Relaxed surfaces of Ca3IrO6 (R-3)

Miller indices refer to the conventional cell with roughly a = 9.4 Å, c = 10.9 Å. A slab's termination, or an adsorbate's site, needn't be the most stable one. Unless it was free, the lattice is the bulk crystal's, which may come from another functional.

A (11-20) slab (18 Ca, 6 Ir and 36 O atoms), relaxed in r2SCAN with the first 23 atoms held:
60
Lattice="6.5156 0 0 -0.4239 9.0534 0 0 0 28.9952" pbc="T T F"
O 2.427 8.057 12.122
O 5.849 3.459 12.192
Ca 3.529 3.711 12.278
O 2.776 1.594 12.74
O 5.919 6.158 12.775
Ca 0.36 1.459 12.869
O 5.098 0.032 13.12
O 1.626 4.663 13.154
Ir 3.258 0 13.738
Ir -0.212 4.527 13.738
O 4.466 4.39 14.322
O 0.994 9.021 14.356
Ca 5.731 7.594 14.607
O 0.172 2.895 14.7
O 3.316 7.459 14.735
Ca 2.562 5.343 15.197
O 0.243 5.594 15.284
O 3.664 0.997 15.354
Ca 1.525 1.656 16.091
Ca 4.778 2.87 16.067
O 2.639 3.53 16.804
O 5.637 7.986 16.873
Ca 3.317 8.238 16.96
O 5.613 7.897 7.495
Ca 3.391 8.111 7.731
O 2.581 5.978 7.928
O 6.158 1.53 8.081
Ca 0.218 6.073 8.189
O 4.889 4.729 8.541
O 1.466 8.969 8.485
Ir -0.378 9.027 8.961
Ir 3.143 4.698 9.194
O 1.271 4.493 9.63
O 4.237 8.896 9.613
Ca 5.985 2.995 9.82
O 3.557 3.013 10.036
O -0.054 7.334 10.008
Ca 2.761 0.813 10.464
O 0.472 1.034 10.584
O 3.435 5.593 10.792
Ca 4.636 7.521 11.387
Ca 1.255 6.231 11.453
O 6.157 1.667 17.446
Ca 0.137 5.963 17.542
O 2.541 6.112 17.468
O 4.921 4.507 17.755
O 1.845 0.148 17.861
Ir 0.001 0.029 18.413
Ir 3.092 4.49 18.44
O 4.241 8.996 18.948
O 1.235 4.481 19.138
Ca 5.916 3.035 19.25
O 3.568 2.926 19.401
O -0.047 7.412 19.385
Ca 2.695 0.848 19.917
O 3.661 5.588 19.925
O 0.38 1.073 19.967
Ca 1.636 6.4 20.449
Ca 4.554 7.533 20.617
O 2.605 8.143 21.22

A (01-12) slab (18 Ca, 6 Ir and 36 O atoms), relaxed in r2SCAN:
60
Lattice="6.5156 0 0 0 9.3631 0 0 0 27.386" pbc="T T F"
O 6.379 8.451 7.533
O 3.426 3.706 7.599
Ca 5.747 3.695 7.892
Ca 4.691 7.045 7.931
O 5.558 1.604 8.118
O 2.583 6.3 8.201
Ca 3.294 1.56 8.462
O 4.166 8.858 9.022
Ir 6.076 0.053 9.087
O 1.04 4.077 9.104
Ir 2.881 4.691 9.152
O 4.807 5.237 9.233
O 1.396 0.63 9.258
Ca 2.274 7.949 9.967
O 6.473 7.798 10.149
O 3.243 3.06 10.19
Ca 0.016 5.558 10.692
O 5.717 0.982 10.789
O 2.398 5.695 10.752
Ca 1.1 2.313 10.867
Ca 4.37 2.344 12.053
O 6.268 3.718 12.065
O 3.084 8.378 12.085
Ca 5.512 8.515 12.191
O 5.436 6.238 12.635
O 2.224 1.626 12.713
Ca 3.119 6.148 12.873
O 4.042 4.101 13.574
O 0.779 8.761 13.648
Ir 2.622 0 13.693
O 4.465 0.602 13.738
Ir 5.88 4.682 13.693
O 1.202 5.262 13.812
Ca 2.125 3.216 14.513
O 3.019 7.737 14.673
O 6.324 3.125 14.751
Ca 6.248 0.848 15.195
O 2.159 0.985 15.301
O 5.492 5.646 15.321
Ca 0.874 7.019 15.334
Ca 4.144 7.05 16.519
O 2.846 3.668 16.634
O 6.043 8.382 16.597
Ca 5.228 3.805 16.694
O 5.287 1.565 17.237
O 2.001 6.303 17.196
Ca 2.97 1.414 17.419
O 3.848 8.734 18.128
O 0.437 4.126 18.153
Ir 2.363 4.672 18.234
O 4.204 5.286 18.282
Ir 5.683 9.31 18.299
O 1.078 0.505 18.364
Ca 1.95 7.803 18.924
O 2.661 3.064 19.185
O 6.202 7.76 19.268
Ca 0.552 2.318 19.455
Ca 6.013 5.668 19.494
O 1.818 5.657 19.787
O 5.381 0.912 19.853

A (11-20) slab (18 Ca, 6 Ir and 36 O atoms, net moment 0.1 μB), relaxed in r2SCAN with the first 20 atoms held:
60
Lattice="6.5156 0 0 -0.4239 9.0534 0 0 0 28.3517" pbc="T T F"
Ca 1.525 1.656 12.216
Ca 4.778 2.87 12.192
O 2.639 3.53 12.929
O 5.637 7.986 12.998
Ca 3.317 8.238 13.085
O 2.564 6.121 13.547
O 6.131 1.632 13.582
Ca 0.148 5.986 13.675
O 4.886 4.559 13.926
O 1.838 0.137 13.961
Ir 0 0 14.544
Ir 3.046 4.527 14.544
O 4.254 8.917 15.128
O 1.206 4.495 15.163
Ca 5.943 3.068 15.414
O 3.528 2.932 15.542
O -0.04 7.422 15.507
Ca 2.774 0.816 16.004
O 0.454 1.067 16.091
O 3.452 5.523 16.16
Ca 1.228 5.789 7.849
Ca 4.454 7.458 7.769
O 2.562 1.159 8.335
O 5.787 3.432 8.322
O 2.387 7.499 8.262
O 5.849 6.172 8.778
O 5.115 0.097 8.999
Ca 0.394 1.496 9.013
Ca 3.647 2.949 9.108
O 1.777 4.296 9.277
Ir 2.743 8.983 9.662
Ir -0.201 4.447 9.869
O 0.942 8.993 10.424
O 4.479 4.447 10.539
Ca 5.752 7.582 10.719
O 0.123 2.783 10.838
O 3.378 7.61 10.864
O 3.536 1.377 10.958
Ca 2.612 5.378 11.306
O 0.327 5.6 11.312
Ca 1.322 6.202 16.914
Ca 4.588 7.381 16.863
O 2.497 8.07 17.564
O 5.802 3.457 17.719
Ca 3.491 3.676 17.797
O 2.674 1.579 18.17
O 5.95 6.184 18.261
Ca 0.328 1.478 18.429
O 4.677 9.028 18.515
O 1.601 4.732 18.639
Ir 3.227 0.001 19.224
Ir 6.243 4.547 19.303
O 1.042 8.818 19.706
O 4.448 4.577 19.781
Ca 5.621 7.562 20.066
O 0.265 3.057 20.16
O 3.321 7.448 20.184
O 3.863 1.055 20.471
Ca 2.463 5.48 20.547
O 0.22 5.687 20.768

A (21-34) slab (36 Ca, 12 Ir and 72 O atoms), relaxed in r2SCAN:
120
Lattice="6.5156 0 0 0.4239 20.8 0 0 0 26.1427" pbc="T T F"
O 5.754 12.529 7.56
O 4.377 10.349 7.658
O 1.603 20.463 7.724
Ca 4.7 2.837 7.807
Ca 0.309 6.622 7.783
O 2.584 2.092 7.941
O 2.377 6.968 7.92
Ca 3.41 12.486 7.923
O 6.378 16.839 8.004
O 4.702 0.625 8.065
O 6.262 4.452 8.065
Ir 6.136 10.796 8.127
O 6.624 8.929 8.186
Ca 2.527 9.091 8.227
O 1.499 11.236 8.244
O 3.566 14.686 8.164
Ir 2.865 0.227 8.312
Ca 6.01 14.781 8.301
Ca 1.568 18.084 8.368
O 3.721 19.224 8.522
Ca 6.383 0.3 9.535
Ca 4.939 17.587 9.486
O 4.12 4.084 9.635
O 5.56 6.419 9.73
O 1.245 14.269 9.711
Ca 3.208 6.247 9.818
O 2.714 16.719 9.83
O 2.152 0.539 10.024
Ir 5.973 4.545 9.961
O 5.977 10.817 9.977
Ir 3.088 14.851 9.999
O 6.352 2.632 10.092
Ca 2.193 2.899 10.097
O 3.479 12.891 10.15
O 6.812 18.889 10.151
O 1.3 5.004 10.332
O 3.339 8.605 10.258
O 4.93 15.302 10.34
Ca 5.706 8.533 10.457
Ca 1.361 12.091 10.562
O 4.53 18.587 11.635
O 5.452 0.133 11.667
Ca 4.549 11.579 11.664
Ca 6.699 15.007 11.722
O 0.997 8.186 11.801
O 5.681 4.633 11.88
O 2.419 10.609 11.927
O 2.589 15.026 11.884
Ir 6.351 19.068 12.003
Ca 3.584 20.704 11.973
Ir 2.841 8.722 12.126
Ca 2.602 17.399 12.105
O 3.092 2.304 12.158
O 6.483 12.733 12.249
Ca 5.496 2.344 12.301
O 3.235 6.837 12.271
O 6.792 17.223 12.341
O 4.686 9.256 12.437
O 1.672 19.531 12.426
Ca 1.089 5.865 12.519
Ca 4.367 5.357 13.624
O 0.77 1.966 13.705
O 4.208 12.492 13.717
Ca 6.475 8.878 13.842
O 5.604 14.8 13.802
O 2.221 4.386 13.872
O 5.913 19.29 13.894
Ir 2.615 2.5 14.016
O 2.364 8.919 13.985
Ca 3.277 14.624 14.038
Ir 6.044 12.955 14.14
O 3.037 0.613 14.216
Ca 2.296 11.319 14.17
O 4.459 3.037 14.341
O 6.29 6.59 14.263
O 3.291 16.997 14.259
Ca 5.697 17.016 14.421
O 6.519 11.09 14.476
O 1.35 13.435 14.507
Ca 1.33 20.444 14.478
Ca 4.519 19.931 15.581
Ca 6.265 2.689 15.685
O 4.156 6.219 15.811
O 0.95 16.72 15.803
O 2.117 2.617 15.884
Ca 3.263 8.324 16.045
O 5.584 13.134 15.992
O 2.4 19.132 15.992
O 5.619 8.591 16.051
O 3.304 10.683 16.119
Ir 2.792 17.171 16.143
O 5.995 0.405 16.166
Ir 5.999 6.677 16.181
Ca 2.248 4.976 16.325
O 3.166 15.304 16.313
O 6.412 4.803 16.413
O 4.634 17.754 16.432
O 1.336 7.139 16.507
Ca 5.588 10.923 16.608
Ca 0.94 14.435 16.657
O 2.159 12.799 17.62
Ir 2.591 10.996 17.831
Ca 4.312 13.939 17.775
Ca 6.385 17.242 17.841
Ca 2.929 2.131 17.916
O 4.381 20.787 17.899
Ir 5.835 0.427 18.016
O 5.348 2.294 17.957
O 2.314 17.336 17.979
O 5.71 6.771 18.078
O 0.754 10.597 18.078
O 6.017 15.183 18.139
O 3.078 4.255 18.223
O 2.872 9.131 18.201
Ca 2.47 19.537 18.219
Ca 0.756 8.385 18.335
Ca 5.147 4.601 18.36
O 4.277 11.559 18.419
O 1.079 0.874 18.485
O 6.641 19.494 18.583

A (21-31) slab (24 Ca, 8 Ir and 48 O atoms, net moment 2.1 μB), relaxed in r2SCAN with the first 32 atoms held:
80
Lattice="6.5156 0 0 -0.6359 14.3645 0 0 0 26.9529" pbc="T T F"
O 3.24 7.449 11.345
O -0.252 9.457 11.346
O 4.042 10.994 11.475
O 4.886 1.46 11.869
O 2.564 3.06 12.02
Ca 0.148 2.891 12.097
O 5.637 5.003 12.109
Ca 3.317 5.212 12.273
Ca 1.101 7.832 12.257
Ir 3.046 1.228 12.443
Ca 4.354 8.988 12.63
Ca 2.138 11.609 12.614
O -0.181 11.818 12.778
Ca 5.308 13.93 12.789
O 2.892 13.76 12.867
O 1.206 0.996 13.017
O 1.414 5.827 13.411
O 5.707 7.364 13.54
O 2.215 9.372 13.542
Ir 6.092 5.508 13.919
O 3.452 1.644 14.296
O -0.04 3.651 14.297
O 4.254 5.188 14.426
O 4.462 10.019 14.82
Ca -0.276 11.45 15.048
O 2.14 11.619 14.97
O 5.213 13.562 15.06
Ca 1.313 2.027 15.207
Ca 2.893 13.771 15.223
Ir 2.622 9.787 15.394
Ca 4.566 3.183 15.58
Ca 2.35 5.803 15.564
O -0.142 3.233 6.673
O 6.162 0.636 8.093
Ir 0.045 2.426 8.143
O 1.772 1.747 8.206
O 2.778 13.027 8.623
O 2.355 8.763 8.787
O 4.706 7.369 8.954
O 4.935 2.584 9.077
Ca 0.824 13.766 9.112
Ca -0.016 8.816 9.164
O 5.452 10.811 9.16
Ca 3.155 11.037 9.254
Ir 2.924 7.158 9.545
Ca 4.573 0.173 9.641
O 0.617 3.54 9.581
Ca 2.856 3.03 9.709
Ca 5.751 5.389 9.802
O 3.384 5.298 9.873
O 1.028 6.852 9.999
O 1.197 11.534 10.453
O 5.538 13.197 10.589
O 2.561 0.799 10.659
Ir 5.892 11.34 10.937
O 0.029 5.977 15.73
O 3.104 7.944 15.799
Ca 5.569 8.113 15.798
O 0.799 9.583 16.003
O 1.614 0.023 16.417
O 2.428 3.631 16.39
O 5.929 1.605 16.514
Ir 5.641 14.095 16.882
O 3.047 10.102 17.33
O 5.965 12.182 17.257
O 3.771 13.864 17.365
O 4.598 4.135 17.818
O 2.249 5.775 17.935
Ca -0.147 5.646 17.98
O 5.42 7.65 18.021
Ca 3.307 7.814 18.045
Ca 0.984 10.786 18.052
Ir 2.688 3.826 18.258
Ca 3.992 11.867 18.37
Ca 1.794 14.357 18.604
O 0.135 0.199 18.693
Ca 5.618 2.251 18.686
O 0.938 3.657 18.91
O 3.275 2.199 19.021
O 2.061 12.244 19.19

A (11-23) slab (24 Ca, 8 Ir and 48 O atoms, net moment 0.3 μB), relaxed in r2SCAN with the first 30 atoms held:
80
Lattice="6.5156 0 0 0.212 14.7562 0 0 0 26.4692" pbc="T T F"
Ca 6.452 10.97 11.143
O 1.202 0.804 11.233
O 2.352 11.051 11.311
Ca 2.35 13.407 11.253
Ca 4.354 7.493 11.505
O 6.546 13.247 11.465
O 2.215 6.589 11.907
O 6.264 8.786 11.948
O 0.782 4.167 12.14
Ir 2.622 4.746 12.36
O 4.462 5.324 12.58
O 5.495 0.706 12.772
O 3.028 2.902 12.813
Ca 0.89 1.998 13.215
O 5.425 11.001 13.255
O 3.104 13.197 13.409
O 4.042 8.688 13.487
Ca 3.105 10.841 13.467
Ca 5.52 13.278 13.577
Ir 5.88 9.202 13.796
Ca 6.24 5.125 14.015
Ca 2.138 7.562 14.125
O 1.202 9.715 14.105
O 2.14 5.206 14.183
O 6.334 7.402 14.337
Ca 4.142 1.649 14.378
O 2.004 0.745 14.779
O 6.052 2.941 14.82
O 0.782 13.079 15.012
Ir 2.622 13.657 15.232
O 5.502 7.938 7.487
O 4.232 5.669 7.651
O 3.371 10.146 7.664
Ca 3.238 7.851 7.769
Ca 5.69 10.005 7.972
Ir 5.965 6.165 8.122
O 1.321 6.666 8.19
Ca 0.205 2.008 8.477
O 2.293 2.329 8.493
O 6.492 4.315 8.534
Ca 2.355 4.5 8.454
Ca 4.574 13.31 8.885
O 2.491 12.417 9.04
O 6.366 14.63 9.059
O 1.003 9.994 9.23
Ir 2.835 10.614 9.459
O 4.751 11.187 9.653
O 3.262 8.721 9.9
O 5.78 6.525 9.96
O 5.436 2.09 10.393
Ca 1.135 7.851 10.392
Ca 3.086 1.959 10.526
O 3.137 4.349 10.534
O 4.221 14.534 10.65
Ca 5.524 4.321 10.734
Ir 5.882 0.292 10.938
O 4.463 14.257 15.428
O 5.447 9.613 15.619
O 3.029 11.815 15.66
O 3.084 7.201 16.127
Ca 0.81 10.984 16.111
O 5.395 5.145 16.288
O 3.888 2.75 16.394
Ca 3.037 4.85 16.354
Ca 5.387 7.478 16.475
Ir 5.748 3.22 16.747
Ca 1.995 1.597 16.926
Ca 6.22 13.952 16.898
O 1.123 3.75 17.022
O 2.159 14.082 17.018
O 6.229 1.456 17.12
Ca 4.155 10.638 17.277
O 2.019 9.535 17.362
O 5.865 11.911 17.51
Ir 2.422 7.766 17.787
O 0.567 7.42 17.947
O 4.129 8.36 18.25
O 2.64 5.99 18.424
O 5.407 3.656 18.502
Ca 0.469 5.266 18.554
